Relaxed structures from a DFT study of the Ga vacancy at the As core of the 90° Shockley partial in GaAs (F-43m)

They can include metastable forms and reference structures, such as a clean host or a free molecule. Learned potentials proposed many of the starting structures, and made any amorphous part.

The defect in the dipole's cell (As288Ga287, charge -1), relaxed in r2SCAN:
575
Lattice="19.6274 -19.6999 0.0151 21.968 19.6999 -0.0305 0 0 16.0337" pbc="T T T"
As 22.613 -13.542 0.006
As 10.99 -10.208 0.009
As 17.973 -10.239 0.007
As 24.873 -10.246 0.004
Ga 20.293 -9.428 0.008
As 20.335 -6.968 0.013
As 27.199 -7.009 0.008
Ga 29.507 -6.232 0.018
Ga 8.591 -6.101 0.01
Ga 15.718 -6.122 0.005
Ga 22.653 -6.147 0.013
As 29.566 -3.785 0.036
As 15.853 -3.668 0.004
As 22.785 -3.685 0.019
As 8.495 -3.647 0.011
Ga 3.79 -2.86 0.007
Ga 18.219 -2.857 0.019
Ga 25.109 -2.856 0.016
As 18.581 -0.415 0.025
As 25.647 -0.425 0.008
Ga 1.066 0.417 0.021
Ga 20.918 0.421 0.032
Ga 28.108 0.406 0.001
As 21.166 2.873 0.015
As 28.286 2.863 0.014
As 35.435 2.864 0.012
As 14.366 2.996 -0.004
Ga 16.65 3.747 0.008
Ga 23.499 3.703 0.021
As 16.715 6.181 0.006
As 23.596 6.162 0.008
As 30.617 6.169 0.007
Ga 19.008 6.99 0
Ga 25.929 6.974 0.015
Ga 32.952 7.008 -0.008
As 12.13 9.395 -0.012
As 19.021 9.438 -0.004
As 25.95 9.44 -0.004
Ga 14.438 10.158 -0.005
Ga 21.317 10.268 -0.01
Ga 28.273 10.278 0.001
As 14.42 12.583 0.006
As 21.269 12.725 -0.02
As 28.24 12.741 -0.016
Ga 23.572 13.549 -0.021
Ga 31.896 -3.085 0.15
As 3.414 -0.411 0.075
Ga 7.891 0.397 0.057
Ga 30.7 3.701 0.152
Ga 13.899 0.613 0.276
As 32.381 -0.696 0.761
Ga 11.648 0.603 1.303
As 34.683 -0.645 1.738
Ga 12.183 -6.033 1.942
As 12.247 -3.553 1.853
As 10.971 2.925 1.896
Ga 8.697 6.998 1.948
As 16.958 -16.809 2.004
Ga 19.264 -15.985 2.011
As 19.158 -13.532 2.01
As 26.037 -13.513 1.991
Ga 14.492 -12.69 2.007
Ga 21.465 -12.719 2.01
As 21.433 -10.265 2.011
As 28.297 -10.273 1.994
As 14.487 -10.216 2.004
Ga 30.604 -9.524 2.005
Ga 9.82 -9.365 2.022
Ga 16.817 -9.404 2.014
Ga 23.734 -9.446 2.013
As 30.597 -7.101 2.015
As 23.761 -6.998 2.017
As 9.829 -6.874 2.011
As 16.861 -6.94 2.023
Ga 26.063 -6.208 2.013
Ga 19.2 -6.135 2.022
As 26.124 -3.763 2.021
As 5.01 -3.661 2.02
As 19.343 -3.677 2.034
Ga 28.42 -3.052 2.048
Ga 35.113 -3.064 1.964
Ga 14.697 -2.8 1.986
Ga 21.689 -2.845 2.032
As 22.073 -0.404 2.03
Ga 17.524 0.413 2.046
Ga 24.468 0.417 2.023
Ga 39.207 0.433 1.983
As 31.843 2.669 2.018
As 4.224 2.873 1.996
As 17.731 2.87 2.013
As 24.677 2.873 2.012
Ga 27.054 3.647 2.02
Ga 6.482 3.748 1.961
Ga 20.036 3.7 2.017
Ga 34.075 3.685 1.976
Ga 13.216 3.812 1.973
As 27.114 6.131 2.006
As 13.271 6.229 2.003
As 20.136 6.156 2.007
As 34.143 6.165 1.979
Ga 15.576 6.979 2.012
Ga 22.445 6.989 2.008
Ga 29.456 6.97 2.029
As 15.576 9.414 2.02
As 22.473 9.449 1.997
As 29.465 9.457 2.005
Ga 17.864 10.239 2.001
Ga 24.788 10.276 1.998
As 17.818 12.687 1.994
As 24.753 12.738 1.988
Ga 20.1 13.531 1.985
Ga 27.071 13.579 1.994
As 19.978 15.986 1.973
Ga 22.258 16.823 1.973
As 21.908 19.278 1.988
Ga 32.91 -6.418 2.052
As 32.917 -4.025 2.097
Ga 7.334 -2.785 2.06
As 28.928 -0.654 2.123
As 15.229 -0.392 2.069
Ga 4.622 0.424 2.063
As 7.009 -0.335 2.202
As 31.253 -0.475 2.941
As 11.763 -0.356 3.639
Ga 31.654 -2.882 3.825
Ga 11.194 -2.742 3.915
As 37.976 -0.421 3.923
Ga 35.548 0.425 3.89
As 35.374 2.882 3.944
Ga 30.66 3.588 3.941
Ga 9.857 3.793 3.925
As 9.844 6.224 3.944
As 20.424 -16.819 4.013
Ga 22.718 -15.994 4.019
As 15.667 -13.534 4.006
As 22.613 -13.542 4.014
Ga 17.989 -12.713 4.013
Ga 24.906 -12.722 4.011
As 17.974 -10.251 4.013
As 24.867 -10.274 4.014
As 10.986 -10.233 4.02
Ga 27.163 -9.474 4.005
Ga 13.309 -9.367 4.001
Ga 20.294 -9.434 4.017
As 20.345 -6.975 4.02
As 27.17 -7.039 4.016
As 13.331 -6.879 3.983
Ga 29.478 -6.31 4.026
Ga 15.691 -6.097 4.024
Ga 22.661 -6.143 4.025
Ga 8.671 -5.986 4.023
As 29.487 -3.895 4.033
As 36.204 -3.766 4.016
As 22.808 -3.687 4.033
As 15.795 -3.632 4.036
As 8.695 -3.48 4.028
Ga 3.765 -2.872 4.012
Ga 18.183 -2.841 4.029
As 3.413 -0.418 4.016
Ga 1.089 0.423 3.993
Ga 20.917 0.421 4.041
As 28.235 2.83 4.028
As 14.293 2.868 3.962
As 21.179 2.875 4.015
As 7.569 2.995 3.989
Ga 16.59 3.681 4.009
Ga 23.515 3.702 4.013
Ga 37.714 3.701 3.967
As 16.686 6.136 4.014
As 30.62 6.094 4.033
As 23.611 6.166 4.005
Ga 12.136 7.005 4.005
Ga 18.986 6.961 4.009
Ga 25.945 6.986 3.999
Ga 32.943 6.975 3.985
As 12.125 9.43 4.01
As 19.008 9.414 4.001
As 25.975 9.461 3.996
Ga 14.433 10.186 4.039
Ga 21.305 10.253 4
Ga 28.304 10.314 4.003
As 21.259 12.71 3.989
As 28.302 12.799 3.993
Ga 16.665 13.484 4.003
Ga 23.561 13.537 3.988
As 23.435 15.992 3.978
Ga 18.811 16.834 3.968
Ga 25.135 -2.857 4.053
As 18.558 -0.401 4.086
As 25.561 -0.42 4.059
Ga 14.066 0.397 4.055
Ga 27.961 0.377 4.139
As 14.405 12.613 4.068
Ga 8.059 0.605 4.289
Ga 10.303 0.595 5.329
As 34.447 -0.488 5.864
Ga 39.186 0.424 5.916
As 10.941 2.917 5.908
As 16.938 -16.815 6
Ga 19.252 -15.991 6.012
As 19.155 -13.533 6.018
As 26.04 -13.508 6.027
Ga 14.478 -12.716 6.007
Ga 21.466 -12.715 6.02
As 21.44 -10.256 6.021
As 28.306 -10.267 6.006
As 14.474 -10.239 6
Ga 30.609 -9.492 6.029
Ga 9.818 -9.377 6.022
Ga 16.809 -9.425 6.014
Ga 23.745 -9.426 6.016
As 30.589 -7.065 6.043
As 16.858 -6.963 6.013
As 23.791 -6.969 6.026
As 9.828 -6.886 6.025
Ga 19.195 -6.15 6.02
Ga 26.103 -6.154 6.025
Ga 32.835 -6.178 6.016
Ga 12.178 -6.039 6.007
As 4.985 -3.691 6.008
As 19.335 -3.695 6.019
As 26.249 -3.697 6.043
As 32.722 -3.713 5.967
As 12.234 -3.553 6.008
Ga 21.675 -2.861 6.025
Ga 28.576 -2.875 6.044
Ga 34.979 -2.918 5.963
Ga 7.295 -2.804 6.01
As 22.038 -0.416 6.03
Ga 24.374 0.426 6.017
As 4.224 2.878 6.01
As 17.712 2.865 6.018
As 24.66 2.878 6.016
Ga 34.182 3.637 5.997
Ga 13.235 3.704 5.975
Ga 20.031 3.686 6.013
Ga 27.027 3.689 6.001
Ga 6.492 3.752 6.018
As 20.133 6.147 6.011
As 34.12 6.125 5.99
As 13.258 6.153 5.993
As 27.097 6.156 6.01
Ga 8.706 6.995 5.965
Ga 15.557 6.95 6.02
Ga 22.446 6.976 6.007
Ga 29.443 6.963 6.014
As 15.573 9.392 6.033
As 22.47 9.436 6.002
As 29.463 9.451 6.008
Ga 17.863 10.223 6.005
Ga 24.786 10.259 5.999
As 17.821 12.669 5.995
As 24.744 12.72 5.99
Ga 20.097 13.534 5.988
Ga 27.059 13.555 5.99
As 19.976 15.993 5.97
Ga 22.259 16.831 5.979
As 21.923 19.289 5.96
Ga 14.653 -2.775 6.062
As 29.287 -0.494 6.068
As 6.733 -0.396 6.096
Ga 4.447 0.415 6.053
Ga 17.352 0.419 6.081
As 31.817 2.788 6.065
As 14.953 -0.328 6.203
Ga 32.06 0.364 6.501
As 10.193 -0.383 7.644
Ga 35.736 0.375 7.797
As 36.163 -3.776 7.948
Ga 10.814 -2.768 7.915
As 38.084 -0.429 7.916
Ga 27.897 0.381 7.922
Ga 9.873 3.766 7.927
As 20.415 -16.822 8.017
Ga 22.708 -15.997 8.022
As 15.66 -13.534 8.015
As 22.615 -13.54 8.023
Ga 17.985 -12.711 8.021
Ga 24.899 -12.683 8.018
As 10.977 -10.249 8.028
As 17.965 -10.249 8.023
As 24.875 -10.24 8.022
Ga 13.31 -9.411 8.008
Ga 20.287 -9.433 8.024
Ga 27.178 -9.446 8.01
As 20.332 -6.974 8.028
As 27.196 -7.001 8.031
As 13.357 -6.936 7.988
Ga 29.497 -6.224 8.049
Ga 8.592 -6.105 8.028
Ga 15.708 -6.135 8.019
Ga 22.652 -6.149 8.027
As 15.844 -3.679 8.017
As 22.788 -3.691 8.03
As 8.498 -3.65 8.03
Ga 3.789 -2.859 8.022
Ga 18.208 -2.866 8.027
Ga 25.111 -2.857 8.018
As 18.566 -0.423 8.026
As 25.505 -0.417 8.002
Ga 1.063 0.417 8.03
Ga 20.893 0.421 8.013
As 28.161 2.838 8.017
As 35.4 2.827 7.989
As 7.626 2.879 7.999
As 21.167 2.871 8.021
As 14.37 2.995 8.012
Ga 16.655 3.744 8.023
Ga 23.503 3.702 8.017
Ga 37.72 3.705 7.983
As 30.599 6.097 8.029
As 9.841 6.2 7.963
As 16.719 6.179 8.022
As 23.597 6.16 8.016
Ga 12.14 6.973 7.994
Ga 19.012 6.989 8.016
Ga 25.929 6.972 8.016
Ga 32.932 6.955 7.999
As 12.129 9.404 8.002
As 19.022 9.437 8.012
As 25.952 9.437 8.009
Ga 14.41 10.24 8.008
Ga 21.319 10.266 8.005
Ga 28.278 10.264 8.012
As 14.359 12.693 8.01
As 21.267 12.723 7.994
As 28.243 12.731 8
Ga 16.653 13.482 7.978
Ga 23.571 13.546 7.994
As 23.451 16.003 7.982
Ga 18.787 16.814 7.956
As 29.558 -3.779 8.076
As 3.412 -0.411 8.09
Ga 7.898 0.399 8.076
Ga 30.548 3.601 8.06
Ga 31.853 -3.033 8.167
Ga 13.905 0.613 8.293
As 32.327 -0.659 8.8
Ga 11.654 0.605 9.322
As 34.648 -0.607 9.759
As 12.247 -3.559 9.869
Ga 39.171 0.425 9.948
As 10.976 2.926 9.912
As 16.952 -16.815 10.006
Ga 19.262 -15.988 10.019
As 19.156 -13.534 10.022
As 26.041 -13.511 10.006
Ga 14.461 -12.742 10.024
Ga 21.464 -12.717 10.024
As 14.463 -10.256 10.021
As 21.435 -10.262 10.026
As 28.302 -10.268 10.009
Ga 30.612 -9.523 10.021
Ga 9.817 -9.381 10.037
Ga 16.799 -9.429 10.029
Ga 23.738 -9.436 10.029
As 30.604 -7.1 10.031
As 16.846 -6.96 10.037
As 23.769 -6.984 10.032
As 9.828 -6.886 10.027
Ga 26.074 -6.176 10.031
Ga 19.185 -6.15 10.034
Ga 12.181 -6.041 9.957
As 5.011 -3.662 10.031
As 19.323 -3.69 10.044
As 26.166 -3.721 10.035
Ga 35.082 -3.025 9.993
Ga 21.665 -2.857 10.032
Ga 14.697 -2.804 10.001
As 28.743 -0.47 10.033
As 21.987 -0.409 10.032
Ga 24.337 0.428 9.997
As 4.227 2.873 10.01
As 17.738 2.863 10.027
As 24.644 2.875 10.03
Ga 34.126 3.571 10.006
Ga 6.484 3.749 9.976
Ga 20.044 3.692 10.031
Ga 27.013 3.674 10.038
Ga 13.22 3.813 9.988
As 20.141 6.15 10.021
As 27.093 6.144 10.027
As 34.091 6.078 10
As 13.274 6.231 10.018
Ga 29.441 6.946 10.043
Ga 8.7 7.002 9.964
Ga 15.574 6.991 10.014
Ga 22.45 6.982 10.023
As 15.57 9.432 10.008
As 22.475 9.443 10.012
As 29.463 9.438 10.02
Ga 17.861 10.247 10.01
Ga 24.79 10.269 10.013
As 17.807 12.697 9.994
As 24.754 12.733 10.001
Ga 20.092 13.534 9.991
Ga 27.071 13.577 10.005
As 19.961 15.989 9.965
Ga 22.245 16.823 9.975
As 21.882 19.277 9.98
Ga 32.888 -6.316 10.099
Ga 28.466 -2.93 10.06
Ga 7.334 -2.785 10.074
As 15.234 -0.396 10.086
Ga 4.621 0.424 10.076
Ga 17.533 0.407 10.062
As 31.683 2.77 10.129
As 32.847 -3.891 10.194
As 7.009 -0.335 10.217
Ga 30.978 0.405 10.519
As 11.768 -0.355 11.657
Ga 11.196 -2.742 11.931
As 38.021 -0.427 11.932
Ga 35.628 0.416 11.907
Ga 9.857 3.792 11.941
As 20.42 -16.822 12.022
Ga 22.716 -15.997 12.031
As 15.667 -13.539 12.023
As 22.61 -13.546 12.028
Ga 17.99 -12.717 12.026
Ga 24.903 -12.727 12.024
As 17.969 -10.256 12.028
As 24.862 -10.281 12.029
As 10.982 -10.248 12.035
Ga 27.158 -9.487 12.019
Ga 13.305 -9.376 12.017
Ga 20.288 -9.44 12.03
As 27.157 -7.054 12.032
As 20.331 -6.982 12.034
As 13.328 -6.886 11.998
Ga 29.467 -6.346 12.032
Ga 22.644 -6.154 12.035
Ga 15.688 -6.101 12.04
Ga 8.67 -5.986 12.036
As 29.455 -3.929 12.037
As 36.214 -3.761 12.02
As 22.77 -3.699 12.04
As 8.695 -3.479 12.042
Ga 3.762 -2.872 12.02
Ga 25.085 -2.878 12.038
Ga 18.18 -2.845 12.047
As 3.403 -0.419 12.022
As 25.353 -0.424 12.045
Ga 1.075 0.42 11.992
Ga 27.644 0.406 11.995
As 14.296 2.868 11.977
As 21.176 2.872 12.041
As 35.399 2.863 11.993
As 7.569 2.994 12.005
Ga 16.594 3.679 12.019
Ga 23.51 3.7 12.044
Ga 37.737 3.7 11.979
As 16.688 6.134 12.015
As 9.845 6.222 11.959
As 23.608 6.164 12.03
Ga 12.138 7.001 12.021
Ga 18.988 6.958 12.02
Ga 25.94 6.985 12.034
Ga 32.942 6.956 12.017
As 12.13 9.425 12.025
As 19.009 9.412 12.008
As 25.972 9.46 12.018
Ga 14.439 10.177 12.036
Ga 21.306 10.252 12.012
Ga 28.3 10.316 12.014
As 21.257 12.711 11.995
As 28.301 12.801 12.004
Ga 16.675 13.485 12.015
Ga 23.559 13.536 11.998
As 23.431 15.992 11.981
Ga 18.826 16.823 11.977
As 15.793 -3.636 12.053
As 18.557 -0.404 12.114
Ga 14.073 0.395 12.073
Ga 20.912 0.42 12.079
As 28.155 2.831 12.069
Ga 30.571 3.624 12.136
As 30.597 6.113 12.078
As 14.42 12.603 12.06
Ga 31.667 -3.054 12.203
Ga 8.058 0.603 12.304
As 31.141 -0.654 12.813
Ga 10.302 0.593 13.343
As 28.873 -0.643 13.841
Ga 39.212 0.427 13.941
As 10.939 2.915 13.924
As 16.945 -16.815 14.02
Ga 19.257 -15.994 14.027
As 19.155 -13.537 14.033
As 26.036 -13.512 14.042
Ga 14.505 -12.689 14.029
Ga 21.463 -12.724 14.035
As 21.429 -10.268 14.036
As 28.305 -10.276 14.021
As 14.487 -10.22 14.018
Ga 30.608 -9.507 14.045
Ga 9.82 -9.367 14.036
Ga 16.819 -9.414 14.031
Ga 23.731 -9.448 14.032
As 16.862 -6.954 14.03
As 23.757 -6.998 14.039
As 9.829 -6.878 14.037
Ga 26.062 -6.212 14.04
Ga 19.197 -6.146 14.038
Ga 12.18 -6.034 14.022
As 26.135 -3.766 14.048
As 4.981 -3.689 14.02
As 19.334 -3.69 14.04
As 12.237 -3.549 14.025
Ga 28.437 -3.052 14.038
Ga 21.671 -2.858 14.049
Ga 35.064 -2.943 14.015
Ga 7.292 -2.804 14.023
As 34.717 -0.475 13.98
As 4.218 2.876 14.025
As 17.71 2.868 14.037
Ga 6.488 3.748 14.033
Ga 13.234 3.702 13.991
Ga 20.03 3.686 14.039
Ga 34.242 3.699 14.044
As 13.258 6.149 14.01
As 20.13 6.147 14.03
As 27.097 6.153 14.047
As 34.154 6.168 14.021
Ga 15.562 6.934 14.024
Ga 8.704 6.987 13.981
Ga 22.443 6.977 14.031
As 15.583 9.37 14.028
As 22.467 9.438 14.019
As 29.457 9.478 14.025
Ga 17.869 10.213 14.014
Ga 24.783 10.261 14.019
As 17.835 12.66 14.001
As 24.74 12.723 14.006
Ga 20.108 13.53 14.002
Ga 27.056 13.557 14.003
As 19.993 15.99 13.981
Ga 22.272 16.829 13.989
As 21.94 19.288 13.974
As 30.601 -7.08 14.052
Ga 32.896 -6.321 14.071
As 32.866 -3.889 14.116
Ga 14.657 -2.773 14.08
As 6.726 -0.397 14.108
As 22.046 -0.415 14.081
Ga 4.438 0.412 14.064
Ga 17.359 0.421 14.109
Ga 24.383 0.433 14.102
As 24.658 2.882 14.06
Ga 27.024 3.68 14.076
Ga 29.429 7.003 14.054
As 14.958 -0.326 14.225
As 31.905 2.874 14.159
Ga 32.488 0.494 14.494
As 10.188 -0.383 15.658
Ga 10.813 -2.767 15.93
Ga 35.887 0.422 15.916
Ga 9.869 3.761 15.944
As 20.412 -16.823 16.038
Ga 22.706 -16 16.04
As 15.681 -13.514 16.036
Ga 17.999 -12.701 16.039
Ga 24.898 -12.688 16.035
Ga 27.178 -9.453 16.025
Ga 13.324 -9.386 16.026
As 13.366 -6.916 16.005
As 36.235 -3.807 15.981
As 38.183 -0.43 15.979
As 7.621 2.877 16.015
Ga 37.74 3.723 16.008
As 9.836 6.193 15.981
Ga 12.136 6.966 16.011
Ga 16.686 13.451 15.999
As 23.452 16.005 16.002
Ga 18.842 16.805 15.988
